Relaxed surfaces of Zn3Pd20P6 (Fm-3m)

Miller indices refer to the conventional cell with roughly a = 11.9 Å. A slab's termination, or an adsorbate's site, needn't be the most stable one. Unless it was free, the lattice is the bulk crystal's, which may come from another functional.

A (111) slab with H added as an adsorbate (1 H, 12 P, 40 Pd and 6 Zn atoms), relaxed in r2SCAN with the first 29 atoms held:
59
Lattice="8.4595 0 0 -4.2298 7.3262 0 0 0 26.436" pbc="T T F"
Pd -2.081 3.683 6.067
Pd 2.081 3.683 6.067
Pd 0 7.287 6.067
Pd 1.442 0.833 6.217
Pd 7.017 0.833 6.217
Pd 4.23 5.661 6.217
P 0 2.655 6.524
P -1.931 5.999 6.524
P 1.931 5.999 6.524
Zn 4.23 2.442 6.854
Pd 0 4.884 7.473
Zn 0 0 8.451
Pd -1.418 2.486 8.528
Pd 1.418 2.486 8.528
Pd -2.786 4.855 8.528
Pd 2.786 4.855 8.528
Pd -1.367 7.311 8.528
Pd 1.367 7.311 8.528
Pd 4.23 2.442 9.534
Zn 0 4.884 10.111
P 2.263 1.306 10.368
P 6.197 1.306 10.368
P 4.23 4.713 10.368
Pd 0 1.661 10.864
Pd -2.791 6.496 10.864
Pd 2.791 6.496 10.864
Pd 4.23 0.076 11.142
Pd 2.181 3.625 11.142
Pd 6.279 3.625 11.142
Pd 6.305 1.244 12.804
Pd 2.173 1.269 12.782
Pd 4.218 4.81 12.782
Pd -0.026 3.248 13.036
Pd 1.403 5.725 13.036
Pd -1.467 5.731 13.085
P 4.237 0.176 13.576
P 2.237 3.592 13.588
P 6.196 3.569 13.576
Zn -4.143 7.276 13.905
Pd 4.202 2.458 14.371
Pd 1.307 2.36 15.347
Pd 2.839 5.015 15.347
Pd 2.757 0.041 15.383
Pd 5.633 0.078 15.435
Pd 6.979 2.409 15.435
Pd 5.573 4.918 15.383
Zn 0.017 4.874 15.492
Pd -4.146 7.278 16.56
Zn 4.538 2.264 16.978
P 0.068 2.2 17.441
P -2.24 6.178 17.402
P 2.359 6.167 17.441
Pd -1.392 4.019 17.687
Pd 0.053 6.522 17.687
Pd 2.244 1.266 17.83
Pd 1.509 4.013 17.76
Pd 4.256 4.75 17.83
Pd 6.539 1.109 17.97
H 3.044 3.127 18.126

A (111) slab with H added as an adsorbate (1 H, 12 P, 40 Pd and 6 Zn atoms), relaxed in r2SCAN with the first 29 atoms held:
59
Lattice="8.4595 0 0 -4.2298 7.3262 0 0 0 26.436" pbc="T T F"
Pd -2.081 3.683 6.067
Pd 2.081 3.683 6.067
Pd 0 7.287 6.067
Pd 1.442 0.833 6.217
Pd 7.017 0.833 6.217
Pd 4.23 5.661 6.217
P 0 2.655 6.524
P -1.931 5.999 6.524
P 1.931 5.999 6.524
Zn 4.23 2.442 6.854
Pd 0 4.884 7.473
Zn 0 0 8.451
Pd -1.418 2.486 8.528
Pd 1.418 2.486 8.528
Pd -2.786 4.855 8.528
Pd 2.786 4.855 8.528
Pd -1.367 7.311 8.528
Pd 1.367 7.311 8.528
Pd 4.23 2.442 9.534
Zn 0 4.884 10.111
P 2.263 1.306 10.368
P 6.197 1.306 10.368
P 4.23 4.713 10.368
Pd 0 1.661 10.864
Pd -2.791 6.496 10.864
Pd 2.791 6.496 10.864
Pd 4.23 0.076 11.142
Pd 2.181 3.625 11.142
Pd 6.279 3.625 11.142
Pd 2.181 1.259 12.79
Pd 6.279 1.259 12.79
Pd 4.23 4.808 12.79
Pd 0 3.216 13.068
Pd -1.445 5.718 13.068
Pd 1.445 5.718 13.068
P 4.23 0.17 13.562
P 2.262 3.578 13.562
P 6.197 3.578 13.562
Zn 0 0 13.76
Pd 4.23 2.442 14.396
Pd 2.8 0.03 15.407
Pd 5.66 0.03 15.407
Pd 1.426 2.409 15.407
Pd 7.033 2.409 15.407
Zn 0 4.884 15.424
Pd 2.856 4.886 15.407
Pd 5.603 4.886 15.407
Pd 0 0 16.404
Zn 4.23 2.442 17.092
P 0 2.209 17.38
P -2.316 6.221 17.38
P 2.316 6.221 17.38
Pd 2.076 1.198 17.841
Pd 6.384 1.198 17.841
Pd -1.422 4.063 17.757
Pd 1.422 4.063 17.757
Pd 4.23 4.929 17.841
Pd 0 6.526 17.757
H 0 4.884 18.565

A (111) slab with H added as an adsorbate (1 H, 12 P, 40 Pd and 6 Zn atoms), relaxed in r2SCAN with the first 29 atoms held:
59
Lattice="8.4595 0 0 -4.2298 7.3262 0 0 0 26.436" pbc="T T F"
Pd -2.081 3.683 6.067
Pd 2.081 3.683 6.067
Pd 0 7.287 6.067
Pd 1.442 0.833 6.217
Pd 7.017 0.833 6.217
Pd 4.23 5.661 6.217
P 0 2.655 6.524
P -1.931 5.999 6.524
P 1.931 5.999 6.524
Zn 4.23 2.442 6.854
Pd 0 4.884 7.473
Zn 0 0 8.451
Pd -1.418 2.486 8.528
Pd 1.418 2.486 8.528
Pd -2.786 4.855 8.528
Pd 2.786 4.855 8.528
Pd -1.367 7.311 8.528
Pd 1.367 7.311 8.528
Pd 4.23 2.442 9.534
Zn 0 4.884 10.111
P 2.263 1.306 10.368
P 6.197 1.306 10.368
P 4.23 4.713 10.368
Pd 0 1.661 10.864
Pd -2.791 6.496 10.864
Pd 2.791 6.496 10.864
Pd 4.23 0.076 11.142
Pd 2.181 3.625 11.142
Pd 6.279 3.625 11.142
Pd 2.199 1.243 12.791
Pd 6.276 1.261 12.786
Pd 4.253 4.801 12.79
Pd -1.368 5.674 12.992
Pd 0.049 3.198 13.089
Pd 1.485 5.685 13.09
P 4.224 0.156 13.58
P 2.32 3.545 13.563
P 6.207 3.59 13.58
Zn 8.449 0.006 13.666
Pd 4.279 2.414 14.436
Pd -1.319 2.367 15.349
Pd 1.521 7.287 15.349
Pd 1.535 2.361 15.44
Pd 2.953 4.818 15.44
Pd -2.747 4.868 15.387
Pd -1.359 7.272 15.387
Zn -0.006 4.888 15.543
Pd -4.226 7.325 16.256
Zn 4.055 2.546 17.14
P 0.053 2.184 17.366
P 2.366 6.189 17.365
Pd 6.333 1.229 17.75
Pd 1.636 3.94 17.685
Pd -1.4 4.001 17.673
Pd 0.065 6.539 17.673
Pd 2.008 0.936 17.883
Pd 4.424 5.121 17.883
P -2.012 6.046 18.639
H -1.997 6.038 20.059

A (111) slab with S added as an adsorbate (12 P, 40 Pd, 1 S and 6 Zn atoms), relaxed in r2SCAN with the first 29 atoms held:
59
Lattice="8.4595 0 0 -4.2298 7.3262 0 0 0 26.436" pbc="T T F"
Pd -2.081 3.683 6.067
Pd 2.081 3.683 6.067
Pd 0 7.287 6.067
Pd 1.442 0.833 6.217
Pd 7.017 0.833 6.217
Pd 4.23 5.661 6.217
P 0 2.655 6.524
P -1.931 5.999 6.524
P 1.931 5.999 6.524
Zn 4.23 2.442 6.854
Pd 0 4.884 7.473
Zn 0 0 8.451
Pd -1.418 2.486 8.528
Pd 1.418 2.486 8.528
Pd -2.786 4.855 8.528
Pd 2.786 4.855 8.528
Pd -1.367 7.311 8.528
Pd 1.367 7.311 8.528
Pd 4.23 2.442 9.534
Zn 0 4.884 10.111
P 2.263 1.306 10.368
P 6.197 1.306 10.368
P 4.23 4.713 10.368
Pd 0 1.661 10.864
Pd -2.791 6.496 10.864
Pd 2.791 6.496 10.864
Pd 4.23 0.076 11.142
Pd 2.181 3.625 11.142
Pd 6.279 3.625 11.142
Pd 2.181 1.256 12.785
Pd 6.287 1.257 12.787
Pd 4.23 4.827 12.793
Pd -0.009 3.225 13.063
Pd -1.423 5.719 13.055
Pd 1.461 5.699 13.075
P 4.249 0.158 13.588
P 2.259 3.575 13.589
P 6.194 3.597 13.573
Zn 0.003 0.016 13.828
Pd 4.227 2.421 14.361
Pd 2.81 0.028 15.42
Pd 1.37 2.357 15.374
Pd 6.979 2.403 15.41
Pd -2.86 4.964 15.4
Pd 1.532 7.283 15.399
Pd 2.899 4.811 15.467
Zn 0.004 4.9 15.485
Pd 0.011 0.069 16.493
Zn 4.587 2.927 16.848
P 0.001 2.271 17.386
P 2.266 6.237 17.408
P -2.249 6.267 17.414
Pd -1.441 4.123 17.709
Pd 1.38 4.131 17.716
Pd 2.087 1.26 17.918
Pd 6.421 1.219 17.971
Pd 4.24 5.145 18.033
Pd 0.007 6.77 17.97
S 4.228 1.776 18.833

A (111) slab with S added as an adsorbate (12 P, 40 Pd, 1 S and 6 Zn atoms), relaxed in r2SCAN with the first 29 atoms held:
59
Lattice="8.4595 0 0 -4.2298 7.3262 0 0 0 26.436" pbc="T T F"
Pd -2.081 3.683 6.067
Pd 2.081 3.683 6.067
Pd 0 7.287 6.067
Pd 1.442 0.833 6.217
Pd 7.017 0.833 6.217
Pd 4.23 5.661 6.217
P 0 2.655 6.524
P -1.931 5.999 6.524
P 1.931 5.999 6.524
Zn 4.23 2.442 6.854
Pd 0 4.884 7.473
Zn 0 0 8.451
Pd -1.418 2.486 8.528
Pd 1.418 2.486 8.528
Pd -2.786 4.855 8.528
Pd 2.786 4.855 8.528
Pd -1.367 7.311 8.528
Pd 1.367 7.311 8.528
Pd 4.23 2.442 9.534
Zn 0 4.884 10.111
P 2.263 1.306 10.368
P 6.197 1.306 10.368
P 4.23 4.713 10.368
Pd 0 1.661 10.864
Pd -2.791 6.496 10.864
Pd 2.791 6.496 10.864
Pd 4.23 0.076 11.142
Pd 2.181 3.625 11.142
Pd 6.279 3.625 11.142
Pd 2.138 1.244 12.789
Pd 6.315 1.238 12.787
Pd 4.221 4.853 12.789
Pd -0.016 3.245 13.04
Pd 1.411 5.717 13.04
Pd -1.481 5.739 13.1
P 4.222 0.149 13.591
P 2.234 3.594 13.571
P 6.212 3.595 13.591
Zn -4.218 7.319 13.981
Pd 4.238 2.437 14.231
Pd 2.755 0.046 15.441
Pd 5.689 0.033 15.403
Pd 1.372 2.38 15.379
Pd 7.046 2.383 15.403
Pd 2.855 4.948 15.379
Pd 5.568 4.917 15.441
Zn -0.048 4.912 15.576
Zn 3.728 2.732 16.619
Pd 8.429 0.018 16.703
P -0.048 2.265 17.427
P -2.305 6.215 17.432
P 2.244 6.235 17.427
Pd 1.394 4.079 17.722
Pd -1.492 4.061 17.833
Pd -0.033 6.588 17.833
Pd 6.226 1.29 17.915
Pd 2.106 1.257 18.008
Pd 4.194 4.874 18.008
S 4.28 2.413 18.807

A (111) slab with S added as an adsorbate (12 P, 40 Pd, 1 S and 6 Zn atoms), relaxed in r2SCAN with the first 29 atoms held:
59
Lattice="8.4595 0 0 -4.2298 7.3262 0 0 0 26.436" pbc="T T F"
Pd -2.081 3.683 6.067
Pd 2.081 3.683 6.067
Pd 0 7.287 6.067
Pd 1.442 0.833 6.217
Pd 7.017 0.833 6.217
Pd 4.23 5.661 6.217
P 0 2.655 6.524
P -1.931 5.999 6.524
P 1.931 5.999 6.524
Zn 4.23 2.442 6.854
Pd 0 4.884 7.473
Zn 0 0 8.451
Pd -1.418 2.486 8.528
Pd 1.418 2.486 8.528
Pd -2.786 4.855 8.528
Pd 2.786 4.855 8.528
Pd -1.367 7.311 8.528
Pd 1.367 7.311 8.528
Pd 4.23 2.442 9.534
Zn 0 4.884 10.111
P 2.263 1.306 10.368
P 6.197 1.306 10.368
P 4.23 4.713 10.368
Pd 0 1.661 10.864
Pd -2.791 6.496 10.864
Pd 2.791 6.496 10.864
Pd 4.23 0.076 11.142
Pd 2.181 3.625 11.142
Pd 6.279 3.625 11.142
Pd 2.139 1.235 12.787
Pd 6.32 1.235 12.787
Pd 4.23 4.856 12.787
Pd 0 3.214 13.069
Pd -1.447 5.719 13.069
Pd 1.447 5.719 13.069
P 4.23 0.141 13.582
P 2.237 3.593 13.582
P 6.222 3.593 13.582
Zn 0 0 13.98
Pd 4.23 2.442 14.201
Pd 2.767 0.033 15.42
Pd 5.692 0.033 15.42
Pd 1.412 2.38 15.42
Pd 7.047 2.38 15.42
Pd 2.875 4.913 15.42
Pd 5.585 4.913 15.42
Zn 0 4.884 15.575
Zn 4.23 2.442 16.616
Pd 0 0 16.721
P 0 2.251 17.424
P -2.28 6.201 17.424
P 2.28 6.201 17.424
Pd -1.437 4.054 17.807
Pd 1.437 4.054 17.807
Pd 0 6.544 17.807
Pd 2.191 1.265 17.969
Pd 6.268 1.265 17.969
Pd 4.23 4.796 17.969
S 4.23 2.442 18.875

A (111) slab (12 P, 40 Pd and 6 Zn atoms), relaxed in r2SCAN with the first 29 atoms held:
58
Lattice="8.4595 0 0 -4.2298 7.3262 0 0 0 26.436" pbc="T T F"
Pd -2.081 3.683 6.067
Pd 2.081 3.683 6.067
Pd 0 7.287 6.067
Pd 1.442 0.833 6.217
Pd 7.017 0.833 6.217
Pd 4.23 5.661 6.217
P 0 2.655 6.524
P -1.931 5.999 6.524
P 1.931 5.999 6.524
Zn 4.23 2.442 6.854
Pd 0 4.884 7.473
Zn 0 0 8.451
Pd -1.418 2.486 8.528
Pd 1.418 2.486 8.528
Pd -2.786 4.855 8.528
Pd 2.786 4.855 8.528
Pd -1.367 7.311 8.528
Pd 1.367 7.311 8.528
Pd 4.23 2.442 9.534
Zn 0 4.884 10.111
P 2.263 1.306 10.368
P 6.197 1.306 10.368
P 4.23 4.713 10.368
Pd 0 1.661 10.864
Pd -2.791 6.496 10.864
Pd 2.791 6.496 10.864
Pd 4.23 0.076 11.142
Pd 2.181 3.625 11.142
Pd 6.279 3.625 11.142
Pd 2.174 1.256 12.791
Pd 6.285 1.255 12.791
Pd 4.23 4.814 12.791
Pd 0 3.22 13.068
Pd -1.442 5.717 13.067
Pd 1.442 5.716 13.067
P 4.229 0.168 13.568
P 2.262 3.578 13.568
P 6.198 3.578 13.567
Zn 4.228 7.325 13.821
Pd 4.23 2.441 14.386
Pd 2.781 0.028 15.398
Pd 5.678 0.029 15.397
Pd 1.417 2.393 15.398
Pd 7.042 2.393 15.397
Pd 2.866 4.899 15.397
Pd 5.596 4.898 15.398
Zn 0 4.885 15.471
Pd 4.23 7.325 16.465
Zn 4.224 2.438 17.065
P 0 2.227 17.415
P -2.3 6.211 17.418
P 2.299 6.211 17.419
Pd -1.443 4.05 17.687
Pd 1.447 4.048 17.688
Pd 0 6.558 17.691
Pd 2.081 1.201 17.855
Pd 6.376 1.204 17.851
Pd 4.23 4.918 17.851
